Relaxed structures: Zn0.125Cd0.875Te/Hg0.125Cd0.4375Mg0.4375Se0.25Te0.75 on Zn0.25Cd0.75Te(001)

Each layer is strained to the substrate's lattice, and an alloy is one quasirandom cell.

Bulk Hg0.125Cd0.4375Mg0.4375Se0.25Te0.75, strained in its (001) plane (7 Cd, 2 Hg, 7 Mg, 4 Se and 12 Te atoms), relaxed in r2SCAN+rVV10:
32
Lattice="9.0764 0 0 0 9.0764 0 0 0 12.6366" pbc="T T T"
Cd 4.428 4.55 0.843
Mg 4.367 0.003 0.93
Cd 0.116 4.54 0.914
Hg 0.041 9.069 0.861
Te 6.789 4.546 2.428
Te 6.739 9.034 2.393
Se 2.291 9.058 2.431
Se 2.296 4.555 2.459
Mg 2.297 6.815 3.764
Cd 2.352 2.26 3.891
Hg 6.753 2.226 4.049
Mg 6.805 6.811 4.033
Te 0.063 2.219 5.548
Te 4.471 6.841 5.515
Te 0.083 6.872 5.466
Se 4.47 2.231 5.559
Mg 4.532 4.424 6.916
Mg 4.423 0.11 7.074
Cd 9.072 4.572 7.084
Mg 0.141 9.051 7.194
Se 2.31 0.014 8.591
Te 2.34 4.531 8.623
Te 6.73 4.561 8.649
Te 6.791 9.067 8.604
Cd 2.291 2.179 10.164
Cd 2.315 6.904 10.153
Cd 6.8 2.259 10.287
Mg 6.78 6.834 10.267
Te 0.031 6.791 11.824
Te 4.494 2.219 11.912
Te 0.056 2.278 11.869
Te 4.526 6.875 11.89

A superlattice of the two layers (30 Cd, 4 Hg, 10 Mg, 7 Se, 41 Te and 4 Zn atoms), relaxed in r2SCAN:
96
Lattice="9.0764 0 0 0 9.0764 0 0 0 38.5969" pbc="T T T"
Cd 4.541 4.438 0.749
Cd 4.543 0.1 0.761
Cd 9.068 4.55 0.847
Zn 9.069 0.025 0.864
Te 2.191 0.023 2.352
Te 6.881 0.12 2.405
Te 2.296 4.525 2.446
Te 6.777 4.419 2.493
Zn 6.828 2.247 4.035
Cd 2.278 6.84 4.035
Cd 6.797 6.832 3.988
Cd 2.262 2.245 4.083
Te 4.657 2.256 5.604
Te 8.966 2.269 5.622
Te 4.548 6.812 5.7
Te 9.065 6.805 5.676
Cd 4.555 0.026 7.336
Cd 9.058 0.013 7.319
Cd 4.558 4.506 7.34
Cd 9.06 4.522 7.33
Te 2.261 0.005 8.989
Te 2.258 4.535 9.016
Te 6.822 4.54 9.043
Te 6.814 9.073 9.016
Cd 2.237 2.255 10.689
Cd 6.838 2.253 10.689
Cd 2.236 6.825 10.705
Cd 6.833 6.822 10.703
Te 4.543 2.264 12.314
Te 4.548 6.805 12.347
Te 9.069 2.171 12.415
Te 9.057 6.915 12.447
Cd 4.584 0.013 14.006
Zn 9.045 0.024 13.988
Cd 4.589 4.517 13.995
Cd 9.032 4.527 13.985
Te 2.164 9.075 15.483
Te 6.922 0.098 15.63
Te 2.271 4.537 15.582
Te 6.813 4.437 15.739
Cd 2.27 2.237 17.19
Zn 6.834 2.239 17.248
Cd 2.253 6.836 17.186
Cd 6.836 6.837 17.259
Te 4.623 2.215 18.761
Te 9.014 2.283 18.793
Te 0.041 6.768 18.921
Te 4.51 6.861 18.865
Cd 4.472 4.507 20.424
Hg 0.028 0.035 20.49
Mg 4.387 0.035 20.486
Cd 0.074 4.474 20.581
Se 2.319 4.524 22.045
Te 6.718 9.036 22.02
Se 2.319 9.075 22.013
Te 6.766 4.541 22.102
Mg 2.301 6.809 23.342
Cd 2.368 2.25 23.523
Hg 6.747 2.207 23.704
Mg 6.787 6.828 23.677
Te 4.446 6.833 25.139
Te 0.092 6.885 25.072
Te 0.071 2.214 25.183
Se 4.466 2.226 25.216
Mg 4.531 4.424 26.561
Mg 4.412 0.097 26.702
Cd 0.002 4.585 26.702
Mg 0.135 9.05 26.834
Se 2.308 0.013 28.228
Te 6.782 9.058 28.245
Te 2.341 4.528 28.261
Te 6.736 4.56 28.284
Cd 2.3 2.177 29.816
Cd 2.329 6.903 29.795
Cd 6.79 2.255 29.936
Mg 6.78 6.826 29.913
Te 0.056 2.273 31.518
Te 0.036 6.791 31.456
Te 4.531 6.875 31.549
Te 4.49 2.232 31.592
Hg 0.031 9.058 33.148
Cd 0.132 4.547 33.191
Cd 4.414 4.569 33.182
Mg 4.357 9.075 33.233
Te 6.816 4.57 34.72
Se 2.279 9.038 34.742
Te 6.739 9.032 34.695
Se 2.268 4.578 34.804
Mg 2.241 6.835 36.139
Cd 2.327 2.242 36.209
Hg 6.779 2.248 36.333
Mg 6.832 6.818 36.342
Se 4.494 2.268 37.791
Te 4.493 6.809 37.795
Te 0.046 2.176 37.904
Te 0.036 6.93 37.902
